Crystal record: Y3LuS4Te2 (P-1)

Y3LuS4Te2 was built from Lu2S2Te (Immm; itself a constructed crystal) by replacing 75% of the Lu by Y in an ordered pattern, then rearranging the Y and Lu atoms into a pattern of space group P-1.

VASP relaxed the cell in r2SCAN, with PBE PAW potentials (S, Y_sv, Te, Lu), a 500 eV cutoff, Gaussian smearing of 0.02 eV. That geometry also served for the hybrid HSE06 (VASP).

Computing times, on virtual CPUs of a shared Intel Xeon server
Method | k-points | One run
r2SCAN (VASP) | 3×3×2 | not given
r2SCAN (GPAW) | 3×3×2 | 75 min on 8 CPUs
MGGAC (VASP) | 3×3×2 | not given
r2SCANh (VASP) | 2×2×1 | not given
HSE06 (VASP) | 2×2×1 | not given
One run is the wall time to compute the 20-atom cell from scratch, at fixed geometry with those k-points, plus any analysis of its bands, orbitals and charges, which differs between methods.

Spin-orbit coupling is left out of the properties listed below, though the crystal holds Te. The formation energy's elemental references include the S8 molecule.

The crystal is triclinic (P-1). Its primitive cell in extended XYZ format, in Å:
20
Lattice="-2.0849 -2.6666 6.6975 8.3396 0.0014 0.0001 -2.0847 7.9963 6.6967" pbc="T T T"
S 0.046 2.684 10.625
S 6.255 0.046 3.994
S 2.1 0.023 3.965
S 4.14 2.663 10.655
S -0.03 2.688 2.73
S 2.101 5.328 9.361
S -2.085 5.35 9.39
S 4.216 2.711 2.7
Te 4.178 -2.644 6.678
Te 0.008 2.686 6.677
Te 0.008 -2.645 6.678
Te 4.178 2.687 6.677
Y -2.084 2.68 8.904
Y 4.185 0.027 2.215
Y 0.001 0.027 2.222
Y 4.171 5.347 11.14
Y 2.1 2.693 4.45
Y 0.015 5.346 11.132
Lu 2.099 2.681 8.911
Lu 6.256 2.693 4.444

Property | r2SCAN | HSE06
Band gap (eV) | 2.17 | 2.58
Formation energy (eV/atom) | −2.162 | n/a
Volume per atom (Å³) | 29.78 | n/a
Harmonic-mean electron mass (m_e) | 0.413 | n/a

In r2SCAN the gap is indirect; the valence edge is mainly Te p and S p; the conduction edge is mainly Y d. The machine-learned potential PET-OMAD-S+D3(BJ) disagrees on the volume per atom, giving 27.52 Å³.

At 0 K, the machine-learned potential PET-OMAD-S+D3(BJ) finds a vibration that is very soft or unstable.